Relaxed structures from a DFT study of Si in place of Hf at the 180° domain wall on (100) in polar orthorhombic (Pca21) Hf0.5Zr0.5O2

They can include metastable forms and reference structures, such as a clean host or a free molecule. Learned potentials proposed many of the starting structures, and made any amorphous part.

The defect with the wall at one place (Hf31O128SiZr32), relaxed in r2SCAN+rVV10:
192
Lattice="5.0629 5.039 0 -5.0629 5.039 0 -0.0854 -0.0874 41.9046" pbc="T T T"
Hf 0.093 4.914 0.153
Hf 0.093 9.952 0.153
O -2.832 5.762 0.578
O 2.228 5.763 0.579
O -1.247 3.411 1.25
O -1.247 8.45 1.25
O 1.27 3.577 1.355
O 1.27 8.617 1.355
O -0.486 0.786 1.914
O -0.485 5.824 1.916
Zr -2.438 4.896 2.436
Zr 2.625 4.896 2.435
Hf 0.049 2.558 2.769
Hf 0.049 7.597 2.769
O -3.121 6.646 3.223
O 1.942 6.647 3.223
O -1.191 3.937 3.849
O 3.872 3.937 3.849
O -3.745 3.925 3.988
O 1.318 3.925 3.988
O -0.619 1.563 4.51
O -0.619 6.603 4.51
Zr -2.477 2.558 5.051
Zr -2.477 7.597 5.051
Hf 0.052 4.895 5.391
Hf 0.052 9.934 5.391
O -3.171 5.876 5.876
O 1.892 5.876 5.876
O -1.211 3.534 6.455
O -1.212 8.573 6.455
O 1.306 3.535 6.619
O 1.306 8.574 6.619
O -0.635 0.867 7.136
O -0.635 5.906 7.136
Zr -2.491 4.918 7.679
Zr 2.572 4.918 7.679
Hf 0.035 2.573 8.016
Hf 0.035 7.612 8.016
O -3.186 6.64 8.51
O 1.877 6.64 8.51
O -1.224 3.944 9.077
O 3.839 3.944 9.077
O -3.773 3.949 9.241
O 1.29 3.949 9.241
O -0.649 1.58 9.767
O -0.649 6.619 9.767
Zr -2.505 2.576 10.305
Zr 2.557 2.576 10.305
Hf 0.027 4.916 10.642
Hf 0.027 9.955 10.642
O -3.194 5.891 11.133
O 1.869 5.891 11.133
O -1.238 3.559 11.704
O -1.238 8.597 11.704
O 1.278 3.548 11.857
O 1.278 8.586 11.857
O -0.644 0.877 12.411
O -0.644 5.916 12.411
Zr -2.518 4.934 12.929
Zr 2.545 4.934 12.929
Hf 0.018 2.596 13.267
Hf 0.017 7.635 13.267
O -3.173 6.689 13.738
O 1.889 6.689 13.738
O -1.258 3.945 14.335
O 3.805 3.945 14.335
O -3.807 3.995 14.449
O 1.256 3.994 14.449
O -0.567 1.646 15.089
O -0.567 6.685 15.09
Zr -2.54 2.591 15.545
Zr 2.523 2.591 15.545
Hf 0.035 4.919 15.873
Hf 0.035 9.957 15.873
O -2.925 5.776 16.254
O 2.139 5.775 16.255
O 1.157 3.369 17.019
O -1.362 3.702 17.01
O 3.701 3.702 17.013
O 1.156 8.408 17.018
O 0.133 0.772 17.736
O 0.134 5.81 17.737
Zr -2.759 4.95 18.162
Zr 2.304 4.95 18.163
Hf -0.202 2.613 18.484
Hf -0.202 7.651 18.486
O -2.169 6.745 18.898
O 2.896 6.745 18.896
O -4.002 4.031 19.568
O 1.062 4.03 19.573
O -1.454 3.979 19.706
O 3.608 3.975 19.713
O 0.442 1.664 20.246
O 0.442 6.699 20.246
Zr 2.312 2.634 20.772
Zr 2.314 7.673 20.77
Hf -0.203 4.972 21.102
Hf 4.856 4.977 21.105
O -2.038 5.959 21.59
O 3.011 5.952 21.59
O 1.045 8.649 22.146
O 1.051 3.614 22.164
O -1.472 3.614 22.35
O 3.59 3.627 22.369
O 0.501 0.959 22.833
O 0.496 5.987 22.845
Zr -2.742 4.987 23.402
Zr 2.318 4.989 23.415
Hf -0.19 2.65 23.726
Hf -0.205 7.678 23.722
O -2.004 6.675 24.283
O 3.085 6.661 24.277
O -4.029 3.998 24.715
O 1.048 4.006 24.773
O -1.461 4.013 24.994
O 3.579 3.979 25.051
O 0.531 1.639 25.447
O 0.561 6.673 25.441
Zr -2.71 2.613 26.055
Zr 2.319 2.611 26.081
Hf -0.2 5.044 26.338
Hf 4.878 4.984 26.346
O -1.945 6.012 26.958
O 3.131 6.002 27.061
O -3.816 3.859 27.234
O 1.161 3.837 27.395
O -1.403 3.663 27.594
O -1.232 8.54 27.759
O 0.69 1.109 27.926
O 0.545 6.323 28.046
Zr -2.831 5.009 28.718
Hf -0.27 2.58 28.799
Si -0.338 7.536 28.778
Zr 2.187 5.055 28.902
O -1.507 6.644 29.567
O 3.45 6.484 29.682
O 0.704 8.456 29.747
O 0.919 3.585 30.01
O -1.659 3.946 30.236
O 3.328 4.041 30.367
O -3.922 5.987 30.443
O 1.133 5.985 30.564
Zr 2.397 2.452 31.272
Zr 2.354 7.462 31.277
Hf -0.191 9.874 31.484
Hf -0.162 4.801 31.558
O -1.731 5.95 32.194
O 3.347 5.991 32.251
O 1.1 8.571 32.502
O 1.119 3.499 32.6
O -1.401 3.517 32.846
O -1.385 8.559 32.848
O 0.708 0.906 33.191
O 0.707 5.942 33.219
Zr -2.657 4.886 33.851
Zr 2.424 4.871 33.874
Hf -0.134 2.488 34.178
Hf -0.136 7.53 34.175
O -1.908 6.553 34.743
O 3.157 6.546 34.768
O -3.944 3.858 35.191
O 1.118 3.866 35.224
O -1.394 3.885 35.443
O 3.672 3.88 35.447
O 0.597 1.479 35.91
O 0.583 6.53 35.923
Zr -2.662 2.522 36.487
Zr 2.402 2.519 36.493
Hf -0.136 4.857 36.82
Hf -0.139 9.901 36.823
O -1.959 5.844 37.338
O 3.107 5.846 37.344
O 1.12 3.508 37.876
O 1.118 8.555 37.868
O -1.403 3.485 38.036
O -1.403 8.524 38.037
O 0.514 0.816 38.602
O 0.515 5.853 38.604
Zr -2.646 4.875 39.108
Zr 2.417 4.874 39.111
Hf -0.167 2.538 39.446
Hf -0.167 7.575 39.444
O -2.116 6.673 39.916
O 2.947 6.673 39.918
O -3.872 3.826 40.517
O 1.191 3.827 40.521
O -1.326 4.035 40.63
O 3.737 4.034 40.631
O 0.182 1.632 41.261
O 0.178 6.673 41.262
Zr -2.662 2.502 41.729
Zr 2.402 2.501 41.729

The defect with the wall at one place (Hf31O128SiZr32), relaxed in r2SCAN+rVV10:
192
Lattice="5.0629 5.039 0 -5.0629 5.039 0 -0.0854 -0.0874 41.9046" pbc="T T T"
Hf -4.941 4.969 0.152
Hf 0.122 4.97 0.152
O -2.815 5.823 0.57
O 2.249 5.824 0.569
O -1.21 3.477 1.24
O -1.209 8.515 1.236
O 1.308 3.637 1.352
O 1.308 8.674 1.351
O -0.458 0.851 1.906
O -0.458 5.887 1.907
Zr -2.402 4.958 2.434
Zr 2.662 4.958 2.433
Hf 0.089 2.618 2.763
Hf 0.088 7.655 2.764
O -3.086 6.707 3.214
O 1.977 6.705 3.217
O -1.147 4 3.837
O 3.917 3.998 3.826
O -3.7 3.986 3.979
O 1.362 3.985 3.988
O -0.584 1.624 4.492
O -0.581 6.658 4.497
Zr -2.429 2.624 5.046
Zr 2.634 2.622 5.049
Hf -4.962 4.967 5.378
Hf 0.101 4.958 5.388
O -3.13 5.946 5.87
O 1.926 5.954 5.877
O -1.158 3.601 6.443
O -1.154 8.646 6.407
O 1.362 3.611 6.634
O 1.362 8.639 6.607
O -0.598 0.953 7.107
O -0.601 5.977 7.119
Zr -2.434 4.982 7.676
Zr 2.638 4.988 7.676
Hf 0.083 2.642 8.028
Hf 0.099 7.668 7.982
O -3.155 6.687 8.524
O 1.901 6.676 8.549
O 3.917 3.978 8.971
O -1.159 4.024 9.069
O -3.699 4.01 9.211
O 1.355 4.016 9.291
O -0.633 1.636 9.732
O -0.601 6.684 9.769
Zr 2.638 2.633 10.316
Zr -2.464 2.654 10.329
Hf -4.955 4.971 10.582
Hf 0.133 5.031 10.653
O -3.204 6.035 11.241
O 1.895 5.997 11.245
O 3.763 3.846 11.493
O -1.154 3.703 11.683
O 1.342 8.675 11.818
O 1.354 3.657 11.941
O -0.655 1.029 12.288
O -0.733 6.139 12.43
Zr -2.542 4.841 12.931
Zr 2.784 4.982 12.94
Hf 0.169 2.602 13.168
Si -0.134 7.046 13.636
O 1.454 6.655 13.83
O -3.344 6.535 13.893
O -0.933 8.478 14.032
O -1.071 3.725 14.33
O 1.506 3.949 14.567
O -3.534 4.029 14.63
O -1.099 1.086 14.783
O -0.803 6.301 14.986
Zr -2.509 2.492 15.544
Zr -2.476 7.51 15.571
Hf 0.1 9.889 15.833
Hf 0.098 4.739 15.946
O -3.308 5.928 16.496
O 1.741 5.904 16.49
O -1.177 8.552 16.832
O -1.196 3.432 16.944
O 1.339 3.477 17.168
O 1.315 8.539 17.156
O -0.681 0.845 17.573
O -0.72 5.861 17.602
Zr -2.497 4.852 18.205
Zr 2.607 4.884 18.178
Hf 0.053 2.484 18.538
Hf 0.065 7.516 18.498
O -3.215 6.539 19.07
O 1.861 6.554 19.052
O -1.19 8.887 19.522
O -1.199 3.865 19.569
O -3.749 3.865 19.767
O 1.322 3.874 19.763
O -0.669 1.476 20.242
O -0.644 6.531 20.247
Zr -2.483 2.511 20.829
Zr -2.471 7.548 20.814
Hf 0.06 4.851 21.146
Hf 0.062 9.889 21.146
O -3.184 5.838 21.654
O 1.879 5.837 21.655
O -1.196 3.494 22.199
O -1.195 8.54 22.187
O 1.322 3.488 22.377
O 1.319 8.53 22.381
O -0.628 0.831 22.888
O -0.631 5.87 22.889
Zr -2.477 4.877 23.442
Zr 2.586 4.875 23.44
Hf 0.059 2.528 23.774
Hf 0.059 7.565 23.775
O -3.162 6.601 24.267
O 1.9 6.6 24.266
O -1.197 3.9 24.826
O 3.865 3.898 24.822
O -3.748 3.909 24.986
O 1.315 3.91 24.985
O -0.611 1.545 25.536
O -0.61 6.585 25.537
Zr -2.475 2.54 26.062
Zr -2.475 7.579 26.062
Hf -4.998 4.874 26.396
Hf 0.064 4.874 26.396
O -3.13 5.826 26.861
O 1.933 5.826 26.861
O -1.211 3.537 27.456
O -1.211 8.577 27.454
O 1.305 3.487 27.574
O 1.305 8.527 27.575
O -0.512 0.802 28.212
O -0.512 5.841 28.213
Zr -2.487 4.905 28.673
Zr 2.576 4.905 28.673
Hf 0.087 2.571 28.999
Hf 0.087 7.611 28.999
O -2.862 6.763 29.373
O 2.201 6.763 29.373
O -1.302 3.802 30.127
O 3.761 3.802 30.126
O -3.85 4.134 30.137
O 1.213 4.134 30.137
O 0.199 1.701 30.86
O 0.199 6.741 30.86
Zr -2.697 2.566 31.284
Zr 2.366 2.567 31.283
Hf -0.139 4.9 31.608
Hf 4.924 4.9 31.608
O -2.107 5.807 32.002
O 2.955 5.807 32.002
O 1.13 3.496 32.695
O 1.13 8.535 32.695
O -1.389 3.543 32.806
O -1.389 8.582 32.806
O 0.493 0.822 33.368
O 0.493 5.861 33.368
Zr -2.674 4.902 33.883
Zr 2.389 4.902 33.883
Hf -0.136 2.566 34.219
Hf -0.136 7.605 34.219
O -2.002 6.647 34.676
O 3.061 6.647 34.676
O -3.938 3.943 35.286
O 1.125 3.943 35.286
O -1.389 3.942 35.426
O 3.674 3.942 35.426
O 0.533 1.584 35.972
O 0.533 6.622 35.972
Zr -2.664 2.574 36.5
Zr 2.399 2.574 36.5
Hf -0.126 4.908 36.841
Hf -0.126 9.947 36.841
O -1.983 5.877 37.312
O 3.081 5.877 37.312
O 1.138 3.554 37.902
O 1.138 8.593 37.902
O -1.386 3.532 38.025
O -1.386 8.57 38.024
O 0.506 0.851 38.618
O 0.506 5.89 38.618
Zr -2.63 4.924 39.115
Zr 2.433 4.924 39.115
Hf -0.147 2.591 39.451
Hf -0.147 7.63 39.45
O -2.113 6.733 39.901
O 2.949 6.734 39.9
O -3.845 3.879 40.528
O 1.218 3.879 40.528
O -1.301 4.092 40.62
O 3.762 4.093 40.618
O 0.174 1.691 41.264
O 0.174 6.73 41.264
Zr -2.624 2.56 41.731
Zr 2.438 2.559 41.731

The defect with the wall at one place (Hf31O128SiZr32), relaxed in r2SCAN+rVV10:
192
Lattice="5.0629 5.039 0 -5.0629 5.039 0 -0.0854 -0.0874 41.9046" pbc="T T T"
Hf 0.089 4.933 0.16
Hf 0.089 9.972 0.16
O -2.841 5.784 0.585
O 2.221 5.784 0.585
O -1.25 3.434 1.256
O -1.25 8.473 1.256
O 1.267 3.598 1.363
O 1.267 8.637 1.363
O -0.491 0.807 1.922
O -0.491 5.846 1.922
Zr -2.442 4.917 2.443
Zr 2.621 4.917 2.443
Hf 0.046 2.579 2.776
Hf 0.046 7.618 2.776
O -3.125 6.668 3.231
O 1.938 6.668 3.231
O -1.194 3.958 3.856
O 3.869 3.958 3.856
O -3.748 3.947 3.995
O 1.315 3.947 3.995
O -0.622 1.585 4.517
O -0.622 6.624 4.517
Zr -2.48 2.58 5.058
Zr 2.583 2.58 5.058
Hf 0.049 4.917 5.398
Hf 0.049 9.956 5.398
O -3.174 5.898 5.883
O 1.889 5.898 5.883
O -1.214 3.557 6.462
O -1.214 8.596 6.462
O 1.303 3.558 6.625
O 1.303 8.596 6.625
O -0.638 0.889 7.142
O -0.637 5.928 7.142
Zr -2.494 4.941 7.685
Zr 2.569 4.941 7.685
Hf 0.033 2.596 8.022
Hf 0.033 7.635 8.022
O -3.188 6.664 8.517
O 1.874 6.663 8.516
O -1.226 3.968 9.084
O 3.837 3.968 9.084
O -3.775 3.973 9.247
O 1.287 3.973 9.247
O -0.651 1.604 9.774
O -0.651 6.643 9.774
Zr -2.507 2.6 10.311
Zr 2.555 2.6 10.312
Hf 0.025 4.94 10.649
Hf 0.025 9.978 10.648
O -3.196 5.915 11.139
O 1.868 5.914 11.139
O -1.24 3.583 11.711
O -1.24 8.622 11.712
O 1.276 3.571 11.863
O 1.276 8.609 11.861
O -0.645 0.9 12.417
O -0.644 5.94 12.418
Zr -2.519 4.958 12.934
Zr 2.544 4.958 12.935
Hf 0.016 2.62 13.273
Hf 0.016 7.661 13.274
O -3.171 6.717 13.743
O 1.889 6.714 13.743
O -1.26 3.97 14.342
O 3.803 3.97 14.347
O -3.809 4.026 14.447
O 1.253 4.023 14.453
O -0.564 1.67 15.093
O -0.564 6.711 15.097
Zr -2.543 2.613 15.548
Zr 2.521 2.615 15.548
Hf -5.028 4.943 15.88
Hf 0.03 4.941 15.879
O -2.91 5.8 16.26
O 2.142 5.799 16.268
O 1.155 3.391 17.017
O -1.366 3.718 17.023
O 3.694 3.729 17.037
O 1.149 8.423 17
O 0.151 0.803 17.735
O 0.137 5.832 17.743
Zr -2.765 4.968 18.169
Zr 2.29 4.967 18.176
Hf -0.198 2.639 18.491
Hf -0.21 7.674 18.484
O -2.157 6.75 18.948
O 2.93 6.738 18.935
O -4.021 4.03 19.511
O 1.051 4.043 19.569
O -1.458 4.009 19.729
O 3.585 3.978 19.775
O 0.453 1.687 20.246
O 0.484 6.721 20.229
Zr 2.303 2.63 20.821
Zr 2.334 7.661 20.797
Hf -0.212 5.041 21.093
Hf 4.868 4.976 21.102
O -1.995 6.002 21.673
O 3.078 5.979 21.769
O -3.839 3.832 22.009
O 1.138 3.815 22.165
O -1.421 3.665 22.336
O -1.254 8.535 22.497
O 0.639 1.074 22.703
O 0.505 6.3 22.809
Hf -0.285 2.587 23.547
Zr -2.855 5.003 23.468
Si -0.361 7.535 23.524
Zr 2.16 5.051 23.652
O -1.545 6.652 24.303
O 3.406 6.499 24.402
O 0.677 8.449 24.504
O 0.899 3.58 24.771
O -1.676 3.947 24.986
O 3.309 4.046 25.116
O -3.941 5.983 25.203
O 1.11 5.981 25.319
Zr 2.383 2.449 26.021
Zr 2.337 7.455 26.024
Hf -0.202 9.862 26.237
Hf -0.177 4.793 26.314
O -1.741 5.951 26.944
O 3.339 5.991 26.994
O 1.087 8.561 27.256
O 1.106 3.491 27.355
O -1.415 3.516 27.603
O -1.399 8.558 27.604
O 0.696 0.897 27.944
O 0.699 5.935 27.969
Zr -2.671 4.884 28.605
Zr 2.412 4.868 28.627
Hf -0.142 2.482 28.928
Hf -0.144 7.524 28.925
O -1.91 6.543 29.498
O 3.155 6.536 29.521
O -3.953 3.853 29.941
O 1.11 3.862 29.974
O -1.403 3.873 30.207
O 3.662 3.869 30.209
O 0.601 1.47 30.649
O 0.587 6.521 30.662
Zr 2.395 2.512 31.25
Zr 2.394 7.552 31.245
Hf -0.143 4.856 31.568
Hf -0.145 9.9 31.571
O -1.95 5.851 32.097
O 3.117 5.853 32.102
O 1.111 3.504 32.621
O 1.11 8.55 32.613
O -1.406 3.498 32.822
O -1.405 8.537 32.823
O 0.558 0.846 33.312
O 0.56 5.883 33.315
Zr -2.67 4.881 33.871
Zr 2.393 4.881 33.873
Hf -0.143 2.532 34.206
Hf -0.143 7.569 34.204
O -1.971 6.596 34.714
O 3.092 6.596 34.716
O -3.95 3.899 35.255
O 1.112 3.9 35.259
O -1.402 3.912 35.436
O 3.662 3.911 35.436
O 0.544 1.535 35.96
O 0.542 6.575 35.961
Zr -2.674 2.54 36.496
Zr 2.389 2.54 36.497
Hf -0.142 4.878 36.836
Hf -0.143 9.917 36.835
O -1.986 5.853 37.332
O 3.077 5.853 37.332
O 1.117 3.526 37.896
O 1.116 8.565 37.895
O -1.407 3.5 38.035
O -1.406 8.539 38.035
O 0.494 0.824 38.621
O 0.494 5.863 38.621
Zr -2.653 4.891 39.117
Zr 2.41 4.891 39.117
Hf -0.171 2.557 39.453
Hf -0.172 7.596 39.453
O -2.13 6.695 39.918
O 2.933 6.695 39.918
O -3.876 3.846 40.532
O 1.187 3.846 40.532
O -1.331 4.054 40.634
O 3.732 4.054 40.634
O 0.164 1.654 41.272
O 0.164 6.693 41.272
Zr -2.663 2.522 41.736
Zr 2.4 2.522 41.736

The defect with the wall at one place (Hf31O128SiZr32), relaxed in r2SCAN+rVV10:
192
Lattice="5.0629 5.039 0 -5.0629 5.039 0 -0.0854 -0.0874 41.9046" pbc="T T T"
Hf 0.09 4.932 0.161
Hf 0.09 9.971 0.161
O -2.839 5.785 0.585
O 2.224 5.785 0.585
O -1.247 3.436 1.256
O -1.247 8.475 1.256
O 1.27 3.598 1.364
O 1.271 8.637 1.364
O -0.487 0.809 1.923
O -0.487 5.848 1.923
Zr -2.439 4.92 2.443
Zr 2.624 4.92 2.443
Hf 0.049 2.581 2.776
Hf 0.049 7.62 2.776
O -3.121 6.671 3.232
O 1.942 6.671 3.232
O -1.19 3.962 3.856
O 3.873 3.962 3.856
O -3.744 3.95 3.996
O 1.319 3.95 3.996
O -0.619 1.59 4.518
O -0.618 6.629 4.518
Zr -2.475 2.586 5.059
Zr 2.588 2.586 5.059
Hf 0.054 4.923 5.399
Hf 0.054 9.962 5.399
O -3.171 5.905 5.884
O 1.893 5.905 5.885
O -1.209 3.564 6.463
O -1.209 8.603 6.463
O 1.309 3.565 6.628
O 1.309 8.604 6.628
O -0.633 0.897 7.142
O -0.633 5.936 7.142
Zr -2.488 4.95 7.687
Zr 2.575 4.95 7.687
Hf 0.038 2.604 8.023
Hf 0.038 7.643 8.023
O -3.185 6.67 8.52
O 1.878 6.67 8.52
O -1.219 3.977 9.084
O 3.844 3.977 9.084
O -3.768 3.981 9.252
O 1.295 3.98 9.253
O -0.65 1.612 9.77
O -0.651 6.651 9.77
Zr -2.5 2.611 10.314
Zr 2.563 2.61 10.314
Hf 0.029 4.952 10.649
Hf 0.029 9.99 10.65
O -3.199 5.932 11.146
O 1.865 5.932 11.146
O -1.233 3.595 11.711
O -1.233 8.634 11.713
O 1.285 3.588 11.876
O 1.284 8.625 11.874
O -0.654 0.924 12.402
O -0.653 5.963 12.401
Zr -2.514 4.976 12.938
Zr 2.549 4.975 12.939
Hf 0.019 2.633 13.275
Hf 0.018 7.671 13.277
O -3.196 6.707 13.769
O 1.864 6.703 13.771
O -1.242 4.002 14.339
O 3.82 4.003 14.343
O -3.79 4.018 14.481
O 1.269 4.016 14.489
O -0.649 1.651 15.044
O -0.65 6.691 15.047
Zr -2.52 2.638 15.556
Zr 2.538 2.642 15.561
Hf -5.047 4.976 15.898
Hf 0.013 4.975 15.908
O -3.175 5.929 16.371
O 1.888 5.919 16.378
O -1.268 3.642 16.976
O -1.266 8.676 16.984
O 1.247 3.571 17.082
O 1.257 8.606 17.052
O -0.546 0.892 17.714
O -0.564 5.955 17.723
Zr -2.558 5.012 18.176
Zr 2.521 4.991 18.173
Hf -0.003 2.683 18.516
Hf 0.046 7.732 18.493
O -2.953 6.851 18.948
O 2.239 6.862 18.891
O -3.939 4.247 19.565
O 1.143 4.242 19.632
O 3.676 3.871 19.695
O -1.369 3.968 19.667
O 0.219 6.851 20.337
O 0.035 1.817 20.381
Zr -2.703 2.614 20.808
Zr 2.289 2.663 20.83
Hf 4.864 4.955 21.112
Hf -0.2 5.061 21.104
O -2.098 5.977 21.615
O 2.937 5.888 21.719
O -3.85 3.756 22.04
O 1.116 3.75 22.2
O -1.425 3.684 22.33
O -1.27 8.528 22.479
O 0.567 0.999 22.735
O 0.444 6.244 22.841
Hf -0.292 2.583 23.537
Zr -2.88 4.976 23.465
Si -0.386 7.526 23.517
Zr 2.128 5.032 23.656
O 3.343 6.518 24.345
O -1.6 6.661 24.275
O 0.648 8.426 24.517
O 0.875 3.56 24.789
O -1.691 3.941 24.981
O 3.292 4.046 25.113
O -3.967 5.971 25.211
O 1.084 5.966 25.333
Zr 2.37 2.436 26.015
Zr 2.324 7.438 26.014
Hf -0.208 9.834 26.244
Hf -0.191 4.77 26.325
O -1.758 5.935 26.938
O 3.33 5.977 26.976
O 1.08 8.535 27.263
O 1.099 3.468 27.364
O -1.425 3.499 27.605
O -1.408 8.54 27.602
O 0.678 0.869 27.954
O 0.682 5.909 27.981
Zr -2.679 4.869 28.606
Zr 2.405 4.853 28.626
Hf -0.147 2.467 28.93
Hf -0.15 7.509 28.927
O -1.92 6.53 29.497
O 3.144 6.522 29.517
O -3.958 3.84 29.945
O 1.106 3.85 29.978
O -1.407 3.858 30.207
O 3.658 3.856 30.208
O 0.593 1.46 30.653
O 0.578 6.511 30.666
Zr 2.389 7.54 31.245
Zr 2.39 2.5 31.25
Hf -0.147 4.843 31.569
Hf -0.149 9.887 31.572
O -1.955 5.839 32.097
O 3.111 5.84 32.101
O 1.108 3.493 32.623
O 1.107 8.539 32.615
O -1.409 3.487 32.823
O -1.408 8.526 32.822
O 0.553 0.834 33.314
O 0.555 5.871 33.316
Zr -2.672 4.872 33.871
Zr 2.39 4.872 33.874
Hf -0.145 2.522 34.206
Hf -0.145 7.559 34.205
O -1.975 6.588 34.714
O 3.088 6.587 34.716
O -3.953 3.891 35.256
O 1.11 3.892 35.26
O -1.403 3.904 35.436
O 3.66 3.903 35.436
O 0.542 1.528 35.961
O 0.54 6.568 35.962
Zr -2.676 2.534 36.497
Zr 2.387 2.533 36.497
Hf -0.144 4.871 36.837
Hf -0.144 9.91 36.836
O -1.987 5.846 37.332
O 3.076 5.847 37.332
O 1.116 3.52 37.897
O 1.116 8.56 37.896
O -1.407 3.495 38.036
O -1.407 8.534 38.036
O 0.493 0.819 38.621
O 0.493 5.858 38.621
Zr -2.653 4.888 39.117
Zr 2.41 4.888 39.117
Hf -0.171 2.553 39.454
Hf -0.171 7.592 39.454
O -2.131 6.692 39.918
O 2.932 6.692 39.918
O -3.875 3.844 40.533
O 1.188 3.844 40.534
O -1.33 4.052 40.634
O 3.733 4.052 40.634
O 0.163 1.653 41.273
O 0.163 6.692 41.273
Zr -2.66 2.522 41.736
Zr 2.403 2.522 41.736

The defect with the wall at one place (Hf31O128SiZr32), relaxed in r2SCAN+rVV10:
192
Lattice="5.0629 5.039 0 -5.0629 5.039 0 -0.0854 -0.0874 41.9046" pbc="T T T"
Hf -4.954 4.955 0.154
Hf 0.109 4.955 0.154
O -2.829 5.8 0.582
O 2.233 5.8 0.582
O -1.23 3.441 1.246
O -1.231 8.48 1.246
O 1.284 3.609 1.359
O 1.284 8.648 1.359
O -0.476 0.814 1.915
O -0.476 5.853 1.915
Zr -2.418 4.913 2.441
Zr 2.645 4.913 2.441
Hf 0.069 2.579 2.774
Hf 0.069 7.618 2.774
O -3.105 6.66 3.227
O 1.958 6.66 3.227
O -1.17 3.947 3.851
O 3.893 3.947 3.852
O -3.72 3.933 3.994
O 1.343 3.933 3.994
O -0.594 1.568 4.512
O -0.594 6.607 4.513
Zr -2.453 2.557 5.059
Zr -2.453 7.596 5.059
Hf 0.079 4.899 5.4
Hf 0.079 9.938 5.4
O -3.143 5.873 5.885
O 1.92 5.873 5.885
O -1.179 3.525 6.458
O -1.179 8.564 6.458
O 1.336 3.529 6.628
O 1.336 8.568 6.628
O -0.609 0.856 7.141
O -0.609 5.895 7.141
Zr -2.455 4.897 7.691
Zr 2.608 4.897 7.692
Hf 0.073 2.554 8.027
Hf 0.072 7.594 8.027
O -3.156 6.612 8.521
O 1.906 6.612 8.521
O -1.186 3.915 9.084
O 3.877 3.916 9.084
O -3.732 3.916 9.259
O 1.332 3.916 9.259
O -0.615 1.543 9.769
O -0.615 6.582 9.769
Zr -2.464 2.536 10.322
Zr -2.464 7.574 10.322
Hf 0.066 4.882 10.656
Hf 0.066 9.921 10.656
O -3.162 5.857 11.154
O 1.903 5.856 11.154
O -1.19 3.511 11.711
O -1.191 8.55 11.714
O 1.324 3.509 11.888
O 1.324 8.546 11.886
O -0.623 0.839 12.4
O -0.622 5.879 12.399
Zr -2.468 4.878 12.951
Zr 2.595 4.878 12.951
Hf 0.063 2.535 13.286
Hf 0.061 7.575 13.287
O -3.164 6.596 13.783
O 1.894 6.593 13.784
O -1.196 3.895 14.343
O 3.865 3.896 14.349
O -3.743 3.904 14.509
O 1.322 3.899 14.514
O -0.619 1.525 15.032
O -0.622 6.566 15.032
Zr -2.475 2.518 15.578
Zr -2.477 7.557 15.581
Hf 0.06 4.86 15.917
Hf 0.055 9.9 15.916
O -3.17 5.834 16.407
O 1.906 5.828 16.414
O -1.201 3.49 16.974
O -1.205 8.53 16.991
O 1.312 3.485 17.139
O 1.314 8.515 17.116
O -0.621 0.808 17.674
O -0.616 5.858 17.657
Zr -2.474 4.86 18.192
Zr 2.58 4.858 18.21
Hf 0.045 7.566 18.538
Hf 0.054 2.509 18.563
O -3.137 6.609 19.023
O 1.889 6.584 19.037
O -1.207 3.882 19.608
O -3.753 3.919 19.688
O 1.305 3.906 19.746
O 3.843 3.882 19.668
O -0.569 1.517 20.326
O -0.594 6.574 20.288
Zr -2.496 2.52 20.807
Zr -2.512 7.544 20.823
Hf 0.076 4.879 21.171
Hf 0.086 9.815 21.184
O -3.114 5.794 21.605
O 2.024 5.736 21.652
O -1.232 3.549 22.215
O 1.324 8.449 22.234
O 1.26 3.406 22.352
O -1.213 8.357 22.445
O -0.543 5.892 22.899
O -0.32 0.673 22.969
Zr -2.599 4.758 23.355
Zr 2.615 4.905 23.447
Hf -0.093 2.548 23.74
Si -0.833 7.268 23.832
O -2.414 6.731 24.192
O 2.871 6.774 24.178
O -1.286 3.92 24.888
O 1.235 4.142 24.851
O -1.27 8.752 24.888
O -3.77 4.253 24.967
O 0.192 6.758 25.141
O 0.387 1.721 25.546
Zr -2.72 2.673 25.933
Zr 2.3 2.626 26.093
Hf 4.925 4.928 26.308
Hf -0.146 5.009 26.283
O 2.972 5.885 26.729
O -2.005 5.933 26.801
O 1.064 3.615 27.429
O 1.07 8.589 27.422
O -1.425 3.603 27.498
O 3.626 3.616 27.56
O 0.52 6.014 27.983
O 0.527 0.916 28.054
Zr -2.691 4.954 28.597
Zr 2.362 4.998 28.591
Hf -0.164 2.63 28.934
Hf -0.165 7.681 28.954
O -2.004 6.682 29.429
O 3.06 6.707 29.413
O -3.964 4.001 30.016
O 1.094 4.004 29.997
O -1.417 3.994 30.158
O 3.641 3.997 30.173
O 0.514 1.63 30.68
O 0.536 6.65 30.664
Zr -2.685 2.617 31.232
Zr 2.371 2.614 31.225
Hf -0.15 4.957 31.565
Hf 4.911 4.96 31.569
O -1.989 5.935 32.06
O 3.071 5.935 32.059
O 1.105 3.588 32.624
O 1.106 8.623 32.626
O -1.408 3.586 32.791
O -1.409 8.626 32.796
O 0.537 0.916 33.312
O 0.535 5.957 33.306
Zr -2.677 4.957 33.859
Zr 2.385 4.956 33.858
Hf -0.146 2.615 34.196
Hf -0.147 7.654 34.196
O -1.982 6.675 34.69
O 3.081 6.675 34.688
O -3.947 3.974 35.253
O 1.115 3.974 35.252
O -1.401 3.982 35.417
O 3.661 3.982 35.419
O 0.535 1.607 35.948
O 0.536 6.645 35.947
Zr -2.671 2.598 36.485
Zr 2.392 2.598 36.486
Hf -0.136 4.939 36.827
Hf 4.927 4.939 36.827
O -1.985 5.906 37.317
O 3.078 5.906 37.317
O 1.123 3.575 37.886
O 1.124 8.613 37.886
O -1.396 3.55 38.021
O -1.396 8.589 38.022
O 0.505 0.87 38.608
O 0.505 5.909 38.608
Zr -2.643 4.928 39.108
Zr 2.42 4.928 39.109
Hf -0.162 2.599 39.447
Hf -0.162 7.638 39.447
O -2.113 6.729 39.907
O 2.95 6.729 39.907
O -3.858 3.873 40.523
O 1.204 3.873 40.522
O -1.316 4.087 40.626
O 3.747 4.087 40.626
O 0.184 1.676 41.258
O 0.184 6.715 41.258
Zr -2.65 2.538 41.732
Zr 2.413 2.538 41.732
